Relaxed structures from a DFT study of an ordered monolayer of the alkyne C6H10 (Si-H* + R-C≡CH → Si-CH=CHR*, R = butyl) on Si(111), with one H on each top Si atom

They can include metastable forms, forms that only their symmetry keeps from distorting, and reference structures, such as a clean host or a free molecule. Many lattices were held, and may come from another functional. Learned potentials proposed many of the starting structures, and made any amorphous part.

A slab (12 C, 26 H and 18 Si atoms), relaxed in rev-vdW-DF2 with the first 9 atoms held:
56
Lattice="-5.7655 3.3287 0 -5.7655 -3.3287 0 0 0 36" pbc="T T F"
H -3.844 -2.219 1
H -5.766 1.11 1
H -1.922 1.11 1
Si -3.844 -2.219 2.496
Si -5.766 1.11 2.496
Si -1.922 1.11 2.496
Si -7.687 0 3.28
Si -3.844 0 3.28
Si 0 0 3.28
Si -11.527 0.002 5.636
Si -7.684 -0.01 5.639
Si -3.854 0.01 5.635
Si -5.757 -1.117 6.449
Si -1.931 -1.109 6.387
Si -9.61 -1.101 6.453
Si -7.697 2.208 8.722
Si -5.732 -1.131 8.816
Si -3.844 2.219 8.823
Si -5.796 1.112 9.536
Si -1.917 1.077 9.535
Si -9.557 1.095 9.643
H -1.945 0.986 11.041
C -6.029 1.097 11.39
H -5.751 -0.98 11.515
C -9.443 1.204 11.529
H -3.492 -1.11 11.92
H -6.291 2.026 11.919
H -9.771 -0.813 12.05
C -5.979 -0.06 12.066
C -9.606 0.209 12.421
H -6.395 -2.422 13.312
H -7.93 -1.575 13.327
C -6.196 -0.286 13.522
C -6.936 -1.594 13.805
C -9.597 0.347 13.931
H -5.211 -0.332 14.029
H -6.712 0.576 13.976
H -4.268 -2.012 14.221
H -8.56 0.384 14.301
H -4.131 1.575 14.259
H -5.609 2.504 14.28
C -4.563 2.521 14.627
H -1.582 -0.686 15.19
H -3.084 0.231 15.247
C -7.061 -1.856 15.3
C -2.059 0.196 15.64
H -6.05 -1.887 15.737
H -7.544 -0.987 15.776
C -4.533 2.532 16.161
H -9.255 -0.779 16.513
H -10.745 0.137 16.54
H -4.799 0.382 16.503
H -6.315 1.302 16.517
H -2.122 0.027 16.727
C -5.253 1.34 16.802
H -5.207 1.398 17.901

A slab (12 C, 26 H and 18 Si atoms), relaxed in rev-vdW-DF2 with the first 9 atoms held:
56
Lattice="-5.7655 3.3287 0 -5.7655 -3.3287 0 0 0 36" pbc="T T F"
H -3.844 -2.219 1
H -5.766 1.11 1
H -1.922 1.11 1
Si -3.844 -2.219 2.496
Si -5.766 1.11 2.496
Si -1.922 1.11 2.496
Si -7.687 0 3.28
Si -3.844 0 3.28
Si 0 0 3.28
Si -5.764 -3.318 5.635
Si -7.688 0.002 5.639
Si -3.841 -0.015 5.635
Si -7.67 2.222 6.437
Si -3.852 2.203 6.4
Si -5.771 -1.099 6.451
Si -3.885 2.223 8.742
Si -5.799 -1.054 8.82
Si -1.924 -1.087 8.799
Si -3.871 -2.211 9.481
Si -7.728 -2.186 9.551
Si -5.781 1.156 9.67
H -2.004 1.153 11.064
C -9.434 0.854 11.303
H -8.508 0.314 11.549
C -5.665 1.064 11.559
H -4.862 0.405 11.921
H -5.434 -1.641 12.118
H -7.232 2.362 12.107
C -4.485 -2.156 12.315
C -6.448 1.679 12.466
H -3.837 2.078 13.43
H -8.121 -0.316 13.46
C -9.929 0.856 13.744
C -9.106 -0.413 13.946
C -6.402 1.565 13.976
H -3.63 -1.614 14.197
H -6.126 -0.556 14.208
H -4.627 0.35 14.241
H -5.096 -2.54 14.328
H -7.442 1.576 14.342
H -5.98 2.502 14.381
C -5.671 0.372 14.592
H -7.14 -1.952 15.244
H -2.881 0.462 15.243
C -8.922 -0.715 15.427
C -2.377 1.329 15.692
H -9.912 -0.764 15.906
H -8.426 0.143 15.908
C -5.7 0.371 16.132
H -3.929 -0.863 16.54
H -6.744 0.398 16.477
H -5.259 1.308 16.505
H -5.452 -1.771 16.55
C -4.993 -0.806 16.811
H -2.256 1.128 16.769
H -5.047 -0.704 17.907

A slab (12 C, 26 H and 18 Si atoms), relaxed in rev-vdW-DF2 with the first 9 atoms held:
56
Lattice="-5.7655 3.3287 0 -5.7655 -3.3287 0 0 0 36" pbc="T T F"
H -3.844 -2.219 1
H -5.766 1.11 1
H -1.922 1.11 1
Si -3.844 -2.219 2.496
Si -5.766 1.11 2.496
Si -1.922 1.11 2.496
Si -7.687 0 3.28
Si -3.844 0 3.28
Si 0 0 3.28
Si -11.511 -0.004 5.64
Si -7.702 -0.003 5.629
Si -3.853 0.002 5.642
Si -5.791 -1.109 6.418
Si -1.914 -1.104 6.391
Si -3.83 2.207 6.481
Si -1.903 -1.084 8.728
Si -5.795 -1.097 8.771
Si -9.566 -1.118 8.866
Si -3.844 -2.164 9.479
Si -5.777 1.12 9.555
Si -1.87 1.058 9.688
H -5.846 1.089 11.066
C -3.988 -2.025 11.33
C -1.875 0.639 11.55
H -9.09 -0.662 11.633
H -4.396 -1.11 11.785
H -2.351 -0.332 11.75
C -9.463 0.253 12.105
H -6.697 -1.03 12.454
C -7.186 -2.004 12.615
H -4.182 1.343 13.4
H -5.677 2.257 13.388
C -9.669 0.138 13.57
C -4.692 2.196 13.881
H -4.413 -2.292 13.957
C -7.298 -2.37 14.079
H -3.299 -0.303 14.084
H -8.693 0.096 14.088
H -7.563 2.127 14.075
H -6.28 -2.395 14.506
C -2.281 -0.309 14.506
H -7.761 -1.507 14.593
H -5.073 -0.215 15.222
H -6.6 0.666 15.223
C -4.845 1.939 15.374
C -5.594 0.644 15.667
H -3.846 1.918 15.839
H -5.353 2.796 15.844
C -2.352 -0.424 16.043
H -4.119 -1.71 16.274
H -8.349 0.737 16.322
H -2.836 0.48 16.444
H -1.331 -0.401 16.454
C -3.074 -1.65 16.608
H -5.704 0.452 16.747
H -3.084 -1.61 17.71

A slab (12 C, 28 H and 24 Si atoms), relaxed in rev-vdW-DF2 with the first 12 atoms held:
64
Lattice="-3.8437 6.6574 0 -5.7655 -3.3287 0 0 0 36" pbc="T T F"
H -3.844 -2.219 1
H -5.766 1.11 1
H -1.922 1.11 1
H -3.844 4.438 1
Si -3.844 -2.219 2.496
Si -5.766 1.11 2.496
Si -1.922 1.11 2.496
Si -3.844 4.438 2.496
Si -3.844 0 3.28
Si 0 0 3.28
Si -5.766 3.329 3.28
Si -1.922 3.329 3.28
Si -3.843 -0.001 5.641
Si -0.001 0.001 5.64
Si -5.768 3.331 5.637
Si -1.92 3.326 5.636
Si -5.762 -1.108 6.444
Si -1.919 -1.108 6.443
Si -7.686 2.217 6.426
Si -3.845 2.221 6.424
Si -5.76 -1.113 8.808
Si -1.921 -1.104 8.807
Si -7.677 2.193 8.78
Si -3.86 2.239 8.777
Si -5.753 1.105 9.595
Si -1.942 1.129 9.556
Si -7.68 4.41 9.556
Si -3.842 4.448 9.595
H -1.968 1.147 11.065
H -7.675 4.38 11.066
C -5.857 1.157 11.468
C -3.85 4.322 11.467
H -5.457 -0.881 11.875
H -6.122 2.129 11.913
H -3.148 3.595 11.905
H -5.401 5.699 11.895
C -5.721 0.102 12.29
C -4.687 4.967 12.299
H -2.151 2.514 13.546
H -6.579 3.514 13.538
C -5.97 0.118 13.769
C -4.793 4.725 13.775
H -3.059 -1.467 13.983
H -0.856 1.386 13.953
H -6.3 1.126 14.083
H -4.086 3.93 14.075
C -7.015 -0.932 14.178
C -6.224 4.338 14.185
H -5.029 -0.096 14.315
H -4.505 5.639 14.333
H -3.6 1.529 15.41
H -8.124 2.685 15.388
C -1.655 2.481 15.649
C -6.343 3.913 15.648
H -5.658 3.064 15.834
H -4.621 -2.299 15.878
H -2.297 0.408 15.863
H -2.057 3.49 15.857
C -2.692 1.424 16.027
C -7.77 3.515 16.022
H -6.523 -0.955 16.287
H -5.995 4.733 16.303
H -2.992 1.502 17.083
H -7.845 3.193 17.072

A slab (12 C, 28 H and 24 Si atoms), relaxed in rev-vdW-DF2 with the first 12 atoms held:
64
Lattice="7.6873 0 0 3.8437 6.6574 0 0 0 36" pbc="T T F"
H 1.922 1.11 1
H 5.766 1.11 1
H 3.844 4.438 1
H 7.687 4.438 1
Si 1.922 1.11 2.496
Si 5.766 1.11 2.496
Si 3.844 4.438 2.496
Si 7.687 4.438 2.496
Si 0 0 3.28
Si 3.844 0 3.28
Si 1.922 3.329 3.28
Si 5.766 3.329 3.28
Si 7.681 0.003 5.637
Si 1.922 3.324 5.639
Si 5.775 3.333 5.637
Si 7.69 6.656 5.632
Si 3.853 2.217 6.409
Si 7.69 2.216 6.447
Si 9.607 5.543 6.436
Si 5.762 5.558 6.42
Si 3.841 2.198 8.755
Si 7.665 2.21 8.815
Si 9.603 5.535 8.798
Si 5.744 5.577 8.773
Si 3.852 4.411 9.531
Si 7.649 4.448 9.535
Si 1.919 1.128 9.597
Si 5.741 1.092 9.593
H 3.906 4.37 11.036
H 7.593 4.485 11.045
C 5.786 1.048 11.471
C 2.117 1.18 11.463
H 9.632 5.603 11.612
H 2.962 0.608 11.874
H 8.226 2.514 11.875
H 5.845 2 12.023
C 9.694 6.553 12.16
C 1.372 1.933 12.291
H 3.39 4.563 13.363
H 4.369 6.028 13.382
C 9.932 6.383 13.628
C 1.537 2.08 13.777
C 3.508 5.538 13.873
H 3.666 1.761 13.98
H 9.277 3.163 14.016
H 2.703 0.29 14.124
H 6.174 0.71 14.122
H 9.066 5.866 14.091
H 8.285 1.741 14.264
C 2.726 1.36 14.406
H 4.96 3.468 15.059
H 5.954 4.939 15.119
C 3.814 5.301 15.351
C 5.067 4.448 15.554
H 2.945 4.813 15.831
C 2.747 1.482 15.931
H 3.935 6.273 15.865
H 4.892 1.204 16.24
H 2.752 2.551 16.212
H 1.806 1.068 16.337
H 7.789 6.359 16.339
C 3.936 0.777 16.584
H 5.274 4.266 16.621
H 3.904 0.87 17.681

A slab (12 C, 28 H and 24 Si atoms), relaxed in rev-vdW-DF2 with the first 12 atoms held:
64
Lattice="-3.8437 6.6574 0 -5.7655 -3.3287 0 0 0 36" pbc="T T F"
H -3.844 -2.219 1
H -5.766 1.11 1
H -1.922 1.11 1
H -3.844 4.438 1
Si -3.844 -2.219 2.496
Si -5.766 1.11 2.496
Si -1.922 1.11 2.496
Si -3.844 4.438 2.496
Si -3.844 0 3.28
Si 0 0 3.28
Si -5.766 3.329 3.28
Si -1.922 3.329 3.28
Si -5.764 -3.32 5.639
Si -7.686 0.008 5.639
Si -3.845 -0.006 5.638
Si -5.767 3.323 5.638
Si -3.836 2.216 6.418
Si -5.758 5.545 6.418
Si -5.771 -1.102 6.451
Si -7.692 2.226 6.451
Si -5.792 -1.1 8.818
Si -7.714 2.229 8.818
Si -3.832 2.216 8.768
Si -5.753 5.545 8.768
Si -3.839 -2.188 9.55
Si -5.761 1.14 9.55
Si -1.935 1.085 9.603
Si -3.856 4.413 9.602
H -3.783 -2.136 11.059
H -5.704 1.191 11.059
C -1.865 0.927 11.477
C -3.784 4.257 11.476
H -6.748 -0.522 11.846
H -8.66 2.806 11.838
H -2.187 -0.027 11.922
H -4.109 3.305 11.924
C -1.317 1.854 12.281
C -3.231 5.185 12.276
H -4.678 -1.989 13.416
H -6.589 1.344 13.404
H -5.077 -0.296 13.676
C -1.024 1.704 13.743
H -6.986 3.038 13.66
C -2.933 5.039 13.738
C -5.309 -1.319 14.029
C -7.217 2.016 14.018
H -1.285 0.684 14.079
H -3.194 4.021 14.078
H -1.649 2.403 14.333
H -3.555 5.741 14.327
H -4.693 1.612 15.073
H -6.632 4.933 15.089
C -4.913 -1.453 15.499
H -3.237 -0.058 15.501
C -6.817 1.886 15.486
H -5.14 3.281 15.477
C -3.441 -1.115 15.735
C -5.344 2.225 15.718
H -5.123 -2.484 15.84
H -7.025 0.856 15.831
H -5.551 -0.797 16.117
H -7.453 2.544 16.105
H -3.141 -1.291 16.78
H -5.042 2.055 16.763

A slab (12 C, 30 H and 30 Si atoms), relaxed in rev-vdW-DF2 with the first 15 atoms held:
72
Lattice="-7.6874 6.6574 0 -5.7655 -3.3287 0 0 0 36" pbc="T T F"
H -3.844 -2.219 1
H -9.609 1.11 1
H -5.766 1.11 1
H -1.922 1.11 1
H -7.687 4.438 1
Si -3.844 -2.219 2.496
Si -9.609 1.11 2.496
Si -5.766 1.11 2.496
Si -1.922 1.11 2.496
Si -7.687 4.438 2.496
Si -7.687 0 3.28
Si -3.844 0 3.28
Si 0 0 3.28
Si -9.609 3.329 3.28
Si -5.766 3.329 3.28
Si -7.686 0.002 5.637
Si -3.843 -0.007 5.633
Si -0.002 -0.001 5.635
Si -9.608 3.325 5.64
Si -5.772 3.327 5.64
Si -5.765 -1.11 6.428
Si -11.534 2.221 6.43
Si -3.842 2.214 6.412
Si -9.607 5.545 6.431
Si -7.689 2.216 6.451
Si -5.763 -1.099 8.784
Si -1.936 -1.113 8.789
Si -11.549 2.231 8.788
Si -7.697 2.216 8.82
Si -3.851 2.205 8.761
Si -9.639 1.089 9.533
Si -1.92 1.113 9.547
Si -3.857 -2.213 9.592
Si -5.761 1.121 9.587
Si -7.697 4.446 9.573
H -9.696 1.03 11.041
H -1.925 1.11 11.056
H -7.683 4.467 11.083
C -3.844 -2.15 11.469
C -5.656 1.103 11.46
H -9.883 3.218 11.788
H -4.65 1.013 11.902
H -7.724 1.196 11.873
H -4.59 -1.505 11.958
C -10.639 3.871 12.249
C -6.713 1.112 12.293
H -8.515 -0.871 12.831
H -6.566 5.089 13.284
H -1.895 0.19 13.454
H -6.102 -1.18 13.63
C -10.554 3.975 13.74
C -6.628 0.915 13.78
C -8.245 -1.089 13.881
H -3.594 0.356 13.94
H -9.562 4.39 14.004
H -3.621 -1.966 14.108
C -2.578 0.738 14.125
H -5.64 1.247 14.14
H -10.002 1.896 14.084
C -6.84 -0.56 14.173
H -7.387 1.534 14.29
C -6.384 5.389 14.332
C -10.736 2.632 14.464
H -3.213 2.783 14.507
H -12.883 2.859 14.554
H -5.872 3.411 15.086
H -7.613 3.767 15.145
H -2.308 0.48 15.163
H -6.622 -0.683 15.25
C -6.611 4.207 15.271
H -10.503 2.779 15.536
H -6.51 4.515 16.325

A slab (12 C, 30 H and 30 Si atoms), relaxed in rev-vdW-DF2 with the first 15 atoms held:
72
Lattice="-7.6874 6.6574 0 -5.7655 -3.3287 0 0 0 36" pbc="T T F"
H -3.844 -2.219 1
H -9.609 1.11 1
H -5.766 1.11 1
H -1.922 1.11 1
H -7.687 4.438 1
Si -3.844 -2.219 2.496
Si -9.609 1.11 2.496
Si -5.766 1.11 2.496
Si -1.922 1.11 2.496
Si -7.687 4.438 2.496
Si -7.687 0 3.28
Si -3.844 0 3.28
Si 0 0 3.28
Si -9.609 3.329 3.28
Si -5.766 3.329 3.28
Si -7.686 0 5.639
Si -3.844 -0.007 5.636
Si -0.002 0.003 5.637
Si -9.609 3.332 5.636
Si -5.769 3.325 5.636
Si -5.764 -1.109 6.444
Si -1.92 -1.107 6.438
Si -11.53 2.219 6.416
Si -7.693 2.219 6.437
Si -3.843 2.212 6.415
Si -5.758 -1.113 8.809
Si -1.932 -1.108 8.799
Si -11.525 2.223 8.766
Si -7.699 2.227 8.8
Si -3.841 2.226 8.765
Si -5.765 1.123 9.546
Si -9.615 1.105 9.572
Si -1.926 1.117 9.569
Si -11.528 4.421 9.593
Si -7.679 4.455 9.55
H -1.936 1.127 11.08
H -5.766 1.158 11.057
H -7.642 4.464 11.06
C -9.668 0.903 11.432
C -11.467 4.35 11.467
H -4.188 -0.266 11.848
H -4.652 3.513 11.807
H -11.218 3.381 11.925
H -8.085 2.183 12.018
C -3.955 -1.251 12.28
C -8.849 1.46 12.342
H -9.028 4.819 12.827
H -5.63 -3.238 13.401
H -2.351 0.384 13.635
C -3.781 -1.259 13.769
H -6.924 0.217 13.751
C -8.893 1.137 13.806
H -6.554 2.726 13.814
H -6.766 5.213 13.828
H -9.548 0.263 13.947
C -8.953 5.176 13.87
H -11.456 4.363 14.146
C -7.616 5.874 14.066
H -4.635 -0.747 14.245
C -2.46 -0.577 14.173
C -7.509 0.87 14.427
H -9.366 1.975 14.359
H -9.02 4.278 14.51
C -6.724 2.147 14.741
H -4.672 1.39 14.758
H -7.491 6.226 15.105
H -2.481 -0.334 15.252
H -7.646 0.302 15.366
C -5.389 1.88 15.436
H -7.35 2.789 15.389
H -4.927 2.813 15.793
H -5.525 1.22 16.309

A slab (12 C, 30 H and 30 Si atoms), relaxed in rev-vdW-DF2 with the first 15 atoms held:
72
Lattice="-7.6874 6.6574 0 -5.7655 -3.3287 0 0 0 36" pbc="T T F"
H -3.844 -2.219 1
H -9.609 1.11 1
H -5.766 1.11 1
H -1.922 1.11 1
H -7.687 4.438 1
Si -3.844 -2.219 2.496
Si -9.609 1.11 2.496
Si -5.766 1.11 2.496
Si -1.922 1.11 2.496
Si -7.687 4.438 2.496
Si -7.687 0 3.28
Si -3.844 0 3.28
Si 0 0 3.28
Si -9.609 3.329 3.28
Si -5.766 3.329 3.28
Si -7.688 -0.004 5.632
Si -3.843 0.002 5.641
Si -0.001 0 5.641
Si -9.614 3.334 5.639
Si -5.759 3.334 5.633
Si -5.765 -1.108 6.431
Si -1.922 -1.106 6.446
Si -11.531 2.221 6.441
Si -7.681 2.22 6.399
Si -3.843 2.222 6.437
Si -7.69 2.201 8.741
Si -5.785 -1.114 8.789
Si -1.933 -1.116 8.813
Si -11.537 2.21 8.805
Si -3.84 2.221 8.799
Si -7.695 4.405 9.544
Si -3.866 -2.222 9.571
Si -9.601 1.117 9.574
Si -5.77 1.109 9.553
Si -1.932 1.101 9.6
H -3.887 -2.208 11.081
H -5.804 1.122 11.063
H -7.681 4.352 11.054
C -9.391 1.325 11.423
C -1.947 1.192 11.471
H -8.369 1.176 11.804
H -7.865 -1.137 11.909
H -1.638 -0.853 11.927
H -11.34 1.975 11.914
C -1.795 0.162 12.321
C -10.314 1.809 12.272
H -7.989 2.739 13.5
C -10.076 2.209 13.7
C -1.772 0.29 13.814
H -10.463 3.242 13.825
H -5.418 -2.61 13.95
H -8.26 1.103 14.119
H -2.105 1.303 14.103
H -7.733 5.66 14.134
C -8.629 2.144 14.181
H -2.49 -0.427 14.261
C -0.379 0.022 14.411
H -10.721 1.593 14.359
H -6.333 3.137 15.412
C -8.451 2.656 15.611
H -8.805 3.703 15.668
C -0.355 0.183 15.932
H -6.649 1.528 16.099
C -7.001 2.574 16.086
H -11.694 4.013 16.129
H -6.486 -2.133 16.19
H -9.102 2.078 16.295
H -12.049 2.284 16.334
H -1.075 -0.526 16.384
C -12.424 3.299 16.543
H -6.879 2.983 17.101
H -12.442 3.431 17.636
